Relaxed surfaces of MnTiSi2Ru2 (P-3m1)

Miller indices refer to the conventional cell with roughly a = 4.1 Å, c = 5.1 Å. A slab's termination, or an adsorbate's site, needn't be the most stable one. Unless it was free, the lattice is the bulk crystal's, which may come from another functional.

A (0001) slab (6 Mn, 12 Ru, 12 Si and 6 Ti atoms), relaxed in PBEsol:
36
Lattice="4.1353 0 0 0 7.1625 0 0 0 29.7019" pbc="T T F"
Mn 0 7.136 7.702
Si 2.068 5.957 8.194
Si 0 2.349 8.296
Ru 0 4.792 8.946
Ru 2.068 1.164 8.974
Ti 2.068 3.561 9.697
Ti 0 0.012 9.953
Ru 0 2.405 10.814
Ru 2.068 5.948 10.814
Si 2.068 1.211 11.483
Si 0 4.755 11.46
Mn 2.068 3.584 12.32
Mn 0 7.155 12.39
Si 0 2.389 13.225
Si 2.068 5.964 13.236
Ru 2.068 1.191 13.931
Ru 0 4.777 13.927
Ti 2.068 3.577 14.828
Ti 0 0.004 14.874
Ru 0 2.39 15.771
Ru 2.068 5.967 15.775
Si 2.068 1.193 16.477
Si 0 4.78 16.466
Mn 2.068 3.589 17.312
Mn 0 7.16 17.382
Si 0 2.37 18.219
Si 2.068 5.989 18.242
Ru 2.068 1.176 18.888
Ru 0 4.796 18.888
Ti 2.068 3.57 19.749
Ti 0 0.02 20.005
Ru 0 2.417 20.728
Ru 2.068 5.952 20.755
Si 2.068 1.232 21.406
Si 0 4.787 21.507
Mn 2.068 3.608 22

A (0001) slab (3 Mn, 6 Ru, 6 Si and 3 Ti atoms), relaxed in PBEsol with the first 6 atoms held:
18
Lattice="4.1353 0 0 -2.0676 3.5813 0 0 0 28.8465" pbc="T T F"
Mn 0 0 12.351
Si 0 2.388 13.206
Ru 2.068 1.194 13.933
Ti 0 0 14.851
Ru 0 2.388 15.769
Si 2.068 1.194 16.496
Mn 0 0 7.605
Si 0 2.388 8.185
Ru 2.068 1.194 8.909
Ti 0 0 9.859
Ru 0 2.388 10.791
Si 2.068 1.194 11.464
Mn 0 0 17.374
Si 0 2.388 18.252
Ru 2.068 1.194 18.877
Ti 0 0 19.989
Ru 0 2.388 20.681
Si 2.068 1.194 21.377

A (01-12) slab (5 Mn, 10 Ru, 10 Si and 5 Ti atoms), relaxed in PBEsol:
30
Lattice="4.1353 0 0 0 8.7354 0 0 0 23.0393" pbc="T T F"
Ti 0 1.304 7.375
Ru 2.068 2.972 7.435
Si 0 4.372 7.407
Si 0 7.222 7.354
Mn 2.068 5.851 7.49
Ru 2.068 8.52 7.582
Si 2.068 1.454 9.363
Ti 2.068 4.347 9.449
Ru 0 5.861 9.438
Mn 0 0.017 9.482
Ru 0 2.822 9.515
Si 2.068 7.227 9.553
Ru 2.068 0.099 11.42
Mn 2.068 2.936 11.52
Si 0 4.378 11.482
Ti 0 7.304 11.52
Si 0 1.494 11.558
Ru 2.068 5.773 11.62
Ru 0 3.051 13.524
Si 2.068 7.382 13.486
Ru 0 0.011 13.601
Ti 2.068 1.526 13.59
Mn 0 5.856 13.558
Si 2.068 4.419 13.676
Mn 2.068 0.022 15.549
Ru 2.068 6.088 15.457
Si 0 1.501 15.633
Ru 2.068 2.901 15.604
Ti 0 4.569 15.664
Si 0 7.386 15.685

A (11-20) slab (5 Mn, 10 Ru, 10 Si and 5 Ti atoms), relaxed in PBEsol:
30
Lattice="5.0006 0 0 0 7.1625 0 0 0 22.9706" pbc="T T F"
Ti 2.5 0 7.26
Si 4.063 2.284 7.315
Si 0.938 4.879 7.315
Ru 1.54 2.453 7.36
Ru 3.461 4.709 7.36
Mn 0 0 7.539
Si 0.878 1.24 9.398
Ru 3.406 1.174 9.427
Ti 2.5 3.581 9.366
Si 4.123 5.923 9.398
Ru 1.595 5.989 9.427
Mn 0 3.581 9.458
Mn 0 0 11.485
Ti 2.5 0 11.485
Ru 1.561 2.39 11.485
Si 4.117 2.392 11.485
Si 0.884 4.771 11.485
Ru 3.44 4.773 11.485
Ru 3.406 1.174 13.544
Mn 0 3.581 13.512
Ru 1.595 5.989 13.544
Si 0.878 1.24 13.572
Ti 2.5 3.581 13.605
Si 4.123 5.923 13.572
Mn 0 0 15.432
Ru 1.54 2.453 15.611
Ru 3.461 4.709 15.611
Ti 2.5 0 15.71
Si 4.063 2.284 15.656
Si 0.938 4.879 15.656

A (10-12) slab (5 Mn, 10 Ru, 10 Si and 5 Ti atoms), relaxed in PBEsol:
30
Lattice="4.1353 0 0 0 8.7354 0 0 0 24.2312" pbc="T T F"
Si 2.068 8.021 7.531
Ru 0 4.21 7.566
Ti 0 1.716 7.931
Mn 2.068 5.688 8.174
Si 2.068 3.352 8.633
Ru 0 7.718 8.632
Ru 2.068 1.013 9.338
Si 0 5.414 9.518
Mn 0 2.866 10.018
Ti 2.068 7.244 10.113
Si 0 0.42 10.627
Ru 2.068 4.744 10.719
Si 2.068 2.363 11.405
Ru 0 6.809 11.573
Ti 0 4.294 12.116
Mn 2.068 8.662 12.116
Ru 0 1.779 12.658
Si 2.068 6.225 12.826
Ru 2.068 3.844 13.512
Si 0 8.168 13.604
Ti 2.068 1.344 14.119
Mn 0 5.722 14.214
Si 0 3.174 14.713
Ru 2.068 7.575 14.893
Ru 0 0.87 15.599
Si 2.068 5.236 15.598
Mn 2.068 2.9 16.057
Ti 0 6.872 16.301
Si 2.068 0.566 16.7
Ru 0 4.378 16.665
